Relaxed crystal structures

Ba7Sc6Al2O19 (P63/mmc), relaxed in r2SCAN:
{"group": "P6_3/mmc", "cell": {"a": 5.797, "c": 35.323}, "sites": [["Ba", "2b", 0, 0, 0.25], ["Ba", "4e", 0, 0, 0.0535], ["Ba", "4f", "1/3", "2/3", 0.107], ["Ba", "4f", "1/3", "2/3", 0.6723], ["Sc", "4e", 0, 0, 0.1483], ["Sc", "4f", "1/3", "2/3", 0.0052], ["Sc", "4f", "1/3", "2/3", 0.5787], ["Al", "4f", "1/3", "2/3", 0.2011], ["O", "2c", "1/3", "2/3", 0.25], ["O", "12k", 0.166, 0.332, 0.6123], ["O", "12k", 0.1684, 0.3368, 0.1848], ["O", "12k", 0.4952, 0.9904, 0.5381]]}

Mg6Sc2O9 (P-31m), relaxed in r2SCAN:
{"group": "P-31m", "cell": {"a": 5.22, "c": 7.371}, "sites": [["Sc", "2c", "1/3", "2/3", 0], ["Mg", "6k", 0.6726, 0, 0.3358], ["O", "6k", 0.3586, 0, 0.1748], ["O", "1b", 0, 0, 0.5], ["O", "2d", "1/3", "2/3", 0.5]]}

Ca6Sc2O9 (P-31m), relaxed in r2SCAN:
{"group": "P-31m", "cell": {"a": 5.738, "c": 8.045}, "sites": [["Sc", "2c", "1/3", "2/3", 0], ["Ca", "6k", 0.6765, 0, 0.3252], ["O", "6k", 0.3758, 0, 0.1527], ["O", "1b", 0, 0, 0.5], ["O", "2d", "1/3", "2/3", 0.5]]}

Mg5Sc2O8 (Immm), relaxed in r2SCAN:
{"group": "Immm", "cell": {"a": 5.987, "b": 6.057, "c": 8.636}, "sites": [["Sc", "2c", 0.5, 0.5, 0], ["Sc", "2b", 0, 0.5, 0.5], ["Mg", "2d", 0.5, 0, 0.5], ["Mg", "8k", 0.25, 0.25, 0.25], ["O", "4i", 0, 0, 0.2623], ["O", "4j", 0.5, 0, 0.2493], ["O", "8n", 0.2601, 0.2567, 0]]}

Mn6Sc2O9 (P-31m), relaxed in r2SCAN:
{"group": "P-31m", "cell": {"a": 5.403, "c": 7.619}, "sites": [["Sc", "2c", "1/3", "2/3", 0], ["Mn", "6k", 0.6756, 0, 0.3316], ["O", "6k", 0.368, 0, 0.1648], ["O", "1b", 0, 0, 0.5], ["O", "2d", "1/3", "2/3", 0.5]]}

Sc8C3O6 (P-31m), relaxed in r2SCAN:
{"group": "P-31m", "cell": {"a": 5.568, "c": 7.806}, "sites": [["Sc", "2c", "1/3", "2/3", 0], ["Sc", "6k", 0.6686, 0, 0.3377], ["O", "6k", 0.373, 0, 0.1596], ["C", "1b", 0, 0, 0.5], ["C", "2d", "1/3", "2/3", 0.5]]}

MgSc6C2O6 (Fm-3m), relaxed in r2SCAN:
{"group": "Fm-3m", "cell": {"a": 8.899}, "sites": [["Mg", "4a", 0, 0, 0], ["Sc", "24d", 0, 0.25, 0.25], ["C", "8c", 0.25, 0.25, 0.25], ["O", "24e", 0.2348, 0, 0]]}

MgSc6C2O6 (Fm-3m), relaxed in r2SCANh:
{"group": "Fm-3m", "cell": {"a": 8.889}, "sites": [["Mg", "4a", 0, 0, 0], ["Sc", "24d", 0, 0.25, 0.25], ["C", "8c", 0.25, 0.25, 0.25], ["O", "24e", 0.2345, 0, 0]]}

Mg3Sc4O6N2 (I4/mmm), relaxed in r2SCAN:
{"group": "I4/mmm", "cell": {"a": 6.208, "c": 8.526}, "sites": [["Mg", "2a", 0, 0, 0], ["Mg", "4c", 0, 0.5, 0], ["Sc", "8f", 0.25, 0.25, 0.25], ["N", "4d", 0, 0.5, 0.25], ["O", "4e", 0, 0, 0.2414], ["O", "8h", 0.2341, 0.2341, 0]]}

Sc10C4O7 (P-1), relaxed in r2SCAN:
{"group": "P-1", "cell": {"a": 5.557, "b": 5.556, "c": 8.448, "alpha": 83.5, "beta": 89.7, "gamma": 80.19}, "sites": [["Sc", "2i", 0.6492, 0.1929, 0.2682], ["Sc", "2i", 0.2734, 0.3652, 0.5425], ["Sc", "2i", 0.9051, 0.542, 0.8184], ["Sc", "2i", 0.5429, 0.7367, 0.0966], ["Sc", "2i", 0.1756, 0.9092, 0.3615], ["O", "2i", 0.3515, 0.0952, 0.1389], ["O", "2i", 0.1504, 0.1882, 0.7679], ["O", "2i", 0.759, 0.3979, 0.0479], ["O", "1f", 0.5, 0, 0.5], ["C", "2i", 0.9555, 0.2686, 0.4026], ["C", "2i", 0.5953, 0.4484, 0.6914]]}

MgSc6C2O6 (Cmcm), relaxed in r2SCAN:
{"group": "Cmcm", "cell": {"a": 3.134, "b": 10.482, "c": 21.136}, "sites": [["Mg", "4c", 0, 0.937, 0.25], ["Sc", "8f", 0, 0.1398, 0.0319], ["Sc", "8f", 0, 0.4029, 0.1011], ["Sc", "8f", 0, 0.6775, 0.1662], ["C", "8f", 0, 0.7726, 0.0672], ["O", "4b", 0, 0.5, 0], ["O", "8f", 0, 0.0475, 0.1274], ["O", "8f", 0, 0.3082, 0.1874], ["O", "4c", 0, 0.5645, 0.25]]}

MgSc6C2O6 (Fmmm), relaxed in r2SCAN:
{"group": "Fmmm", "cell": {"a": 6.328, "b": 8.929, "c": 12.555}, "sites": [["Mg", "4b", 0, 0, 0.5], ["Sc", "8i", 0, 0, 0.2436], ["Sc", "16j", 0.25, 0.25, 0.1237], ["C", "8c", 0, 0.25, 0.25], ["O", "8h", 0, 0.2737, 0], ["O", "16n", 0.2644, 0, 0.1306]]}
